Relaxed structures: R-3c AlF3(01-12) on P63/mmc InSe(0001)

3 cells of AlF3(01-12) on 5 of InSe(0001), with [20-2-1] along [1-100]; the film is strained by +1.6% and −3.9% in the plane and +0.0% along its normal. The learned potential PET-MAD placed the film on the substrate, for up to three pairs of terminations. DFT then relaxed up to 6 Å on each side of the interface, with the rest of the substrate held and the rest of the film rigid, and the same atoms of each slab alone.

The interface (36 Al, 108 F, 30 In and 30 Se atoms), relaxed in r2SCAN+rVV10:
204
Lattice="0 6.9726 0 -10.0641 -3.4863 0 0 0 60.48" pbc="T T F"
Se -10.058 -1.156 7.572
Se -6.032 -1.156 7.572
Se -8.045 2.33 7.572
Se -4.019 2.33 7.572
Se -2.006 5.816 7.572
In -8.045 -2.317 8.841
In -10.058 1.17 8.841
In -6.033 1.17 8.841
In -2.007 1.17 8.841
In -4.02 4.656 8.841
In -8.051 -2.324 11.639
In -6.038 1.162 11.639
In -2.013 1.162 11.639
In -4.026 4.648 11.639
In 0 4.648 11.639
Se -6.038 -1.162 12.906
Se -8.051 2.324 12.906
Se -4.026 2.324 12.906
Se 0 2.324 12.906
Se -2.013 5.811 12.906
Se -8.051 -2.324 16.035
Se -6.038 1.162 16.035
Se -2.013 1.162 16.035
Se -4.026 4.648 16.035
Se 0 4.648 16.035
In -6.038 -1.162 17.303
In -8.051 2.324 17.303
In -4.026 2.324 17.303
In 0 2.324 17.303
In -2.013 5.811 17.303
In -6.038 -1.162 20.094
In -8.051 2.324 20.094
In -4.026 2.324 20.094
In 0 2.324 20.094
In -2.013 5.811 20.094
Se -8.051 -2.324 21.362
Se -6.038 1.162 21.362
Se -2.013 1.162 21.362
Se -4.026 4.648 21.362
Se 0 4.648 21.362
Se -6.038 -1.162 24.491
Se -8.051 2.324 24.491
Se -4.026 2.324 24.491
Se 0 2.324 24.491
Se -2.013 5.811 24.491
In -2.014 1.166 25.742
In 0.001 4.655 25.734
In -8.051 -2.324 25.755
In -6.04 1.157 25.779
In -4.024 4.645 25.766
In -8.072 -2.319 28.543
In -2.007 1.185 28.515
In -0.003 4.699 28.496
In -6.053 1.139 28.592
In -3.998 4.636 28.564
Se -6.034 -1.219 29.817
Se -8.076 2.337 29.812
Se -4.019 2.3 29.813
Se -0.013 2.4 29.766
Se -1.99 5.856 29.794
F -6.413 0.845 32.035
F -9.807 -2.926 32.115
F -3.221 4.24 32.143
F -4.154 0.605 33.303
F -7.517 4.06 33.333
F -0.83 4.083 33.29
F -8.918 -0.826 33.453
F -5.491 2.716 33.522
F -2.17 6.184 33.516
Al -5.906 0.921 33.619
Al -9.268 -2.638 33.667
Al -2.577 4.396 33.677
F -6.185 -0.89 33.91
Al -9.291 0.816 33.962
Al -2.56 0.856 33.97
F -2.845 2.591 34.02
Al -5.904 4.353 33.961
F -9.557 2.55 34.113
F -7.603 1.218 34.194
F -0.878 1.252 34.239
F -4.237 4.764 34.329
F -8.84 -2.428 35.493
F -5.488 1.034 35.468
F -2.107 4.54 35.497
F -9.637 0.398 35.613
F -2.937 0.451 35.615
F -6.297 3.964 35.613
F -7.478 0.273 36.872
F -0.766 0.281 36.872
F -4.12 3.763 36.873
F -5.411 -1.072 36.953
F -8.771 2.41 36.953
F -2.061 2.415 36.959
Al -9.135 -2.815 37.24
Al -5.784 0.671 37.229
Al -2.428 4.162 37.241
Al -9.142 0.668 37.315
Al -2.431 0.673 37.317
Al -5.784 4.162 37.313
F -9.511 -1.083 37.608
F -6.158 2.403 37.576
F -2.808 5.892 37.602
F -7.461 -2.42 37.699
F -4.113 1.069 37.686
F -0.754 4.56 37.694
F -9.43 -3.213 39.009
F -6.075 0.273 39.009
F -8.672 0.914 39.007
F -1.963 0.914 39.007
F -2.72 3.759 39.009
F -5.317 4.401 39.007
F -3.957 0.138 40.339
F -7.312 3.624 40.339
F -0.603 3.624 40.339
F -8.61 -1.211 40.416
F -5.255 2.275 40.416
F -1.901 5.761 40.416
Al -8.984 -2.959 40.736
Al -8.984 0.527 40.737
Al -5.629 0.527 40.736
Al -2.275 0.527 40.737
Al -5.629 4.013 40.737
Al -2.275 4.014 40.736
F -6 -1.22 41.057
F -7.301 0.916 41.137
F -0.592 0.916 41.137
F -9.355 2.266 41.057
F -2.645 2.266 41.057
F -3.946 4.403 41.137
F -8.539 -2.71 42.464
F -9.297 0.135 42.466
F -2.587 0.135 42.466
F -5.185 0.776 42.464
F -5.942 3.621 42.466
F -1.83 4.263 42.464
F -7.179 0 43.796
F -0.47 0 43.796
F -3.824 3.486 43.796
F -5.123 -1.349 43.873
F -8.477 2.137 43.873
F -1.768 2.137 43.873
Al -8.851 0.389 44.193
Al -5.497 0.389 44.194
Al -2.142 0.39 44.193
Al -8.851 3.875 44.194
Al -5.496 3.876 44.193
Al -2.142 3.875 44.194
F -9.222 -1.359 44.514
F -5.867 2.128 44.514
F -2.513 5.614 44.514
F -3.814 0.778 44.594
F -7.168 4.265 44.594
F -0.459 4.265 44.594
F -5.809 -0.003 45.923
F -8.407 0.638 45.921
F -1.697 0.638 45.921
F -9.164 3.483 45.923
F -2.455 3.483 45.923
F -5.052 4.125 45.921
F -8.345 -1.487 47.329
F -3.692 -0.138 47.253
F -4.99 1.999 47.329
F -7.046 3.348 47.253
F -0.337 3.348 47.253
F -1.635 5.485 47.329
Al -5.37 0.248 47.617
Al -8.724 3.734 47.617
Al -2.015 3.734 47.617
Al -8.723 0.244 47.699
Al -2.014 0.244 47.699
Al -5.368 3.731 47.699
F -5.739 -1.494 47.985
F -9.094 1.992 47.985
F -2.384 1.992 47.985
F -7.03 0.647 48.064
F -0.32 0.647 48.064
F -3.675 4.133 48.064
F -4.863 0.492 49.317
F -8.218 3.979 49.317
F -1.508 3.979 49.317
F -9.007 -0.129 49.457
F -2.297 -0.129 49.457
F -5.652 3.357 49.457
F -6.906 -0.323 50.711
F -3.551 3.164 50.711
F -0.196 6.65 50.711
F -4.943 -1.656 50.938
F -8.298 1.83 50.938
F -1.588 1.83 50.938
Al -5.223 0.081 50.961
Al -8.578 3.568 50.961
Al -1.868 3.568 50.961
Al -8.581 0.032 51.317
Al -1.872 0.032 51.317
Al -5.227 3.518 51.317
F -8.973 -1.773 51.454
F -5.618 1.714 51.454
F -2.264 5.2 51.454
F -3.625 0.335 51.631
F -6.98 3.821 51.631
F -0.27 3.821 51.631
F -8.05 0.196 52.893
F -1.34 0.196 52.893
F -4.695 3.683 52.893

The strained slab of R-3c AlF3(01-12) alone (36 Al and 108 F atoms), relaxed in r2SCAN+rVV10:
144
Lattice="0 6.9726 0 -10.0641 -3.4863 0 0 0 34.56" pbc="T T F"
F -9.793 -2.758 6.902
F -6.447 0.768 6.897
F -3.122 4.198 6.916
F -4.157 0.584 8.152
F -7.509 4.08 8.154
F -0.805 4.078 8.152
F -8.882 -0.791 8.335
F -2.16 6.172 8.335
F -5.515 2.694 8.351
Al -9.263 -2.594 8.472
Al -5.91 0.896 8.471
Al -2.563 4.373 8.477
F -6.193 -0.905 8.824
Al -9.272 0.848 8.818
Al -2.559 0.835 8.815
Al -5.909 4.334 8.817
F -9.546 2.585 8.857
F -2.823 2.571 8.857
F -7.585 1.243 9.083
F -0.876 1.237 9.081
F -4.23 4.731 9.108
F -8.851 -2.46 10.319
F -5.495 1.053 10.321
F -2.13 4.525 10.323
F -9.635 0.445 10.462
F -2.924 0.435 10.46
F -6.278 3.924 10.462
F -7.469 0.28 11.709
F -0.762 0.268 11.701
F -4.121 3.768 11.71
F -5.405 -1.073 11.797
F -8.771 2.411 11.784
F -2.055 2.412 11.792
Al -9.136 -2.816 12.076
Al -5.775 0.673 12.076
Al -2.424 4.156 12.076
Al -9.135 0.67 12.162
Al -2.422 0.669 12.16
Al -5.783 4.159 12.163
F -9.509 -1.085 12.439
F -6.155 2.405 12.427
F -2.798 5.888 12.43
F -7.462 -2.424 12.533
F -4.101 1.06 12.54
F -0.75 4.553 12.533
F -9.426 -3.215 13.848
F -6.072 0.271 13.848
F -8.669 0.913 13.846
F -1.959 0.913 13.846
F -2.717 3.758 13.848
F -5.314 4.399 13.846
F -3.954 0.136 15.177
F -7.309 3.623 15.177
F -0.599 3.623 15.177
F -8.607 -1.213 15.254
F -5.252 2.273 15.254
F -1.897 5.76 15.254
Al -8.981 -2.96 15.575
Al -8.981 0.525 15.576
Al -5.626 0.526 15.575
Al -2.271 0.525 15.576
Al -5.626 4.012 15.576
Al -2.271 4.012 15.575
F -5.997 -1.222 15.896
F -9.352 2.264 15.896
F -2.642 2.264 15.896
F -7.298 0.915 15.975
F -0.589 0.915 15.975
F -3.943 4.401 15.975
F -8.536 -2.711 17.302
F -9.293 0.133 17.305
F -2.584 0.133 17.305
F -5.181 0.775 17.302
F -5.939 3.62 17.305
F -1.827 4.261 17.302
F -7.176 -0.002 18.634
F -0.466 -0.002 18.634
F -3.821 3.485 18.634
F -5.119 -1.351 18.711
F -8.474 2.136 18.711
F -1.765 2.136 18.711
Al -8.848 0.388 19.032
Al -5.493 0.387 19.033
Al -2.139 0.388 19.032
Al -8.848 3.874 19.033
Al -5.493 3.874 19.032
Al -2.139 3.874 19.033
F -9.219 -1.36 19.353
F -3.81 0.777 19.432
F -5.864 2.126 19.353
F -7.165 4.263 19.432
F -0.456 4.263 19.432
F -2.509 5.613 19.353
F -5.806 -0.004 20.762
F -8.403 0.637 20.759
F -1.694 0.637 20.759
F -9.161 3.482 20.762
F -2.451 3.482 20.762
F -5.049 4.123 20.759
F -3.688 -0.14 22.091
F -7.043 3.347 22.091
F -0.334 3.347 22.091
F -8.341 -1.489 22.168
F -4.987 1.998 22.168
F -1.632 5.484 22.168
Al -8.72 0.243 22.538
Al -5.366 0.247 22.455
Al -2.01 0.243 22.538
Al -8.721 3.733 22.455
Al -5.365 3.729 22.538
Al -2.012 3.733 22.455
F -5.736 -1.496 22.824
F -9.091 1.991 22.824
F -2.381 1.991 22.824
F -7.027 0.646 22.903
F -0.317 0.646 22.903
F -3.672 4.132 22.903
F -4.86 0.491 24.156
F -8.214 3.977 24.156
F -1.505 3.977 24.156
F -9.004 -0.131 24.296
F -2.294 -0.131 24.296
F -5.649 3.356 24.296
F -6.903 -0.324 25.549
F -3.548 3.162 25.549
F -0.193 6.648 25.549
F -4.94 -1.657 25.777
Al -5.22 0.08 25.799
F -8.295 1.829 25.777
F -1.585 1.829 25.777
Al -8.574 3.566 25.799
Al -1.865 3.566 25.799
Al -8.578 0.03 26.155
Al -1.869 0.03 26.155
Al -5.223 3.516 26.155
F -8.97 -1.774 26.293
F -5.615 1.712 26.293
F -2.26 5.199 26.293
F -3.622 0.333 26.469
F -6.976 3.82 26.469
F -0.267 3.82 26.469
F -8.047 0.195 27.731
F -1.337 0.195 27.731
F -4.692 3.681 27.731
